Relaxed surfaces of CoGaAl (Pnma)

Miller indices refer to the conventional cell with roughly a = 7.9 Å, b = 4.0 Å, c = 5.7 Å. A slab's termination, or an adsorbate's site, needn't be the most stable one. Unless it was free, the lattice is the bulk crystal's, which may come from another functional.

A (101) slab (12 Al, 12 Co and 12 Ga atoms), relaxed in r2SCAN:
36
Lattice="4.0196 0 0 0 9.5985 0 0 0 26.6747" pbc="T T F"
Al 1.005 3.676 7.126
Ga 1.005 8.383 7.092
Ga 3.015 1.533 8.165
Co 3.015 3.933 8.224
Al 3.015 6.31 8.176
Co 3.015 8.731 8.214
Al 1.005 0.186 9.288
Co 1.005 2.546 9.296
Ga 1.005 4.979 9.349
Co 1.005 7.333 9.298
Al 3.015 3.14 10.493
Ga 3.015 7.985 10.483
Ga 1.005 1.865 11.586
Al 1.005 6.703 11.594
Co 3.015 2.558 12.812
Ga 3.015 4.942 12.848
Co 3.015 7.347 12.79
Al 3.015 0.136 12.882
Al 1.005 3.541 13.793
Ga 1.005 8.334 13.826
Co 1.005 1.119 13.863
Co 1.005 5.929 13.885
Ga 3.015 1.812 15.089
Al 3.015 6.573 15.081
Al 1.005 0.537 16.182
Ga 1.005 5.291 16.192
Ga 3.015 8.297 17.325
Co 3.015 1.132 17.379
Al 3.015 3.491 17.386
Co 3.015 5.943 17.376
Ga 1.005 2.145 18.51
Co 1.005 4.545 18.46
Al 1.005 6.966 18.499
Co 1.005 9.343 18.45
Al 3.015 0.002 19.549
Ga 3.015 4.893 19.583

A (212) slab (24 Al, 24 Co and 24 Ga atoms), relaxed in r2SCAN:
72
Lattice="9.5985 0 0 3.319 9.2451 0 0 0 24.145" pbc="T T F"
Ga 1.187 2.836 7.023
Al 3.088 7.616 6.966
Ga 7.897 7.607 6.969
Al 3.22 0.689 7.108
Ga 8.003 0.671 7.094
Al 5.843 2.807 7.054
Ga 5.122 5.376 7.056
Al 9.993 5.388 7.09
Co 5.511 7.648 7.125
Co 10.294 7.672 7.144
Co 0.806 0.55 7.24
Co 5.611 0.515 7.244
Al 9.352 1.846 9.038
Ga 4.558 1.801 9.104
Co 2.178 1.864 9.072
Co 6.972 1.874 9.055
Al 3.198 4.082 9.146
Co 5.593 4.119 9.058
Ga 7.991 4.107 9.11
Co 10.386 4.118 9.065
Al 6.254 6.514 9.069
Ga 11.087 6.53 9.082
Ga 4.876 8.735 9.159
Al 9.706 8.752 9.189
Al 9.396 5.376 10.94
Co 2.214 5.344 11.013
Co 7.008 5.34 11.016
Ga 4.605 5.359 10.96
Al 2.883 0.747 11.068
Ga 7.72 0.757 11.051
Ga 1.535 3.003 11.115
Al 6.368 3.005 11.11
Co 5.578 7.629 11.115
Co 10.365 7.619 11.143
Al 3.191 7.565 11.195
Ga 7.979 7.592 11.155
Al 2.872 4.213 13.035
Ga 7.705 4.215 13.03
Co 6.981 8.834 13.03
Co 11.792 8.845 13.002
Ga 4.58 8.872 12.99
Al 9.368 8.899 12.95
Co 2.232 1.878 13.129
Co 7.026 1.875 13.132
Al 6.357 6.471 13.077
Ga 11.118 6.461 13.094
Al 9.442 1.842 13.205
Ga 4.635 1.86 13.185
Ga 1.249 3.111 15.035
Al 6.042 3.136 14.999
Ga 4.682 5.418 15.041
Al 2.853 7.712 14.956
Ga 7.683 7.729 14.986
Al 2.986 0.704 15.077
Ga 7.752 0.688 15.063
Co 3.647 3.099 15.087
Co 8.453 3.101 15.08
Co 2.268 5.345 15.09
Co 7.062 5.354 15.074
Al 9.487 5.373 15.107
Co 3.629 6.703 16.901
Co 8.434 6.669 16.905
Al 6.02 6.53 17.037
Co 7.048 8.815 17.02
Co 11.864 8.792 17.001
Ga 4.118 1.843 17.089
Al 8.846 1.831 17.055
Al 3.397 4.412 17.091
Ga 8.053 4.382 17.122
Ga 10.836 6.548 17.051
Al 9.471 8.848 17.179
Ga 4.662 8.857 17.176

A (010) slab (12 Al, 12 Co and 12 Ga atoms), relaxed in r2SCAN:
36
Lattice="5.6442 0 0 0 7.7636 0 0 0 24.0691" pbc="T T F"
Al 1.416 1.106 6.986
Ga 4.211 1.09 6.955
Al 1.406 4.987 6.986
Ga 4.255 4.972 6.955
Co 2.843 3.032 7.117
Co 5.624 6.914 7.117
Co 0.005 0.886 8.99
Ga 1.422 2.8 9.036
Al 4.212 2.78 9.049
Co 2.817 4.768 8.99
Ga 1.4 6.681 9.036
Al 4.254 6.662 9.049
Al 1.366 1.102 11.032
Ga 4.247 1.068 11.034
Co 2.83 2.999 11.026
Ga 4.22 4.95 11.034
Al 1.456 4.984 11.032
Co 5.637 6.881 11.026
Co 0.007 0.883 13.043
Ga 1.425 2.814 13.035
Al 4.189 2.78 13.037
Co 2.815 4.765 13.043
Ga 1.398 6.696 13.035
Al 4.278 6.661 13.037
Al 1.39 1.102 15.02
Ga 4.244 1.082 15.033
Al 1.432 4.984 15.02
Ga 4.222 4.964 15.033
Co 2.827 2.996 15.079
Co 5.639 6.878 15.079
Co 0.021 0.849 16.952
Co 2.802 4.731 16.952
Ga 1.389 2.792 17.114
Al 4.239 2.776 17.083
Ga 1.433 6.673 17.114
Al 4.228 6.658 17.083

A (111) slab (16 Al, 16 Co and 16 Ga atoms), relaxed in r2SCAN:
48
Lattice="6.9293 0 0 2.3318 8.4258 0 0 0 25.2696" pbc="T T F"
Ga 3.917 3.909 7.189
Al 8.507 8.192 7.196
Al 2.842 1.258 7.622
Ga 7.485 5.498 7.628
Co 1.744 3.412 7.769
Co 6.366 7.59 7.799
Co 0.585 1.168 8.495
Al 6.354 3.264 8.488
Co 5.201 5.377 8.483
Ga 4.036 7.467 8.459
Ga 5.104 0.719 9.26
Al 2.824 4.922 9.25
Ga 1.686 2.666 10.037
Al 6.302 6.892 10.055
Ga 5.138 4.233 10.637
Al 2.819 8.425 10.622
Co 6.315 2.154 10.7
Co 4.031 6.365 10.705
Co 2.835 4.113 11.534
Co 7.483 8.32 11.549
Al 4.039 2.049 11.589
Ga 8.643 6.234 11.562
Al 7.476 3.586 12.234
Ga 5.156 7.833 12.23
Ga 6.305 1.384 13.04
Al 3.985 5.632 13.036
Co 3.978 0.898 13.721
Ga 2.818 2.983 13.708
Co 1.696 5.104 13.736
Al 7.421 7.169 13.68
Al 1.713 0.793 14.648
Co 7.43 2.852 14.565
Ga 6.323 4.984 14.632
Co 5.146 7.064 14.57
Al 5.159 2.325 15.214
Ga 2.846 6.552 15.232
Ga 4.025 0.073 16.009
Al 1.708 4.296 16.019
Ga 0.496 1.75 16.81
Co 6.26 3.841 16.787
Al 5.106 5.954 16.782
Co 3.946 8.05 16.775
Co 5.094 1.627 17.471
Co 2.787 5.806 17.5
Ga 3.976 3.72 17.642
Al 8.619 7.96 17.647
Al 2.954 1.025 18.074
Ga 7.544 5.308 18.081
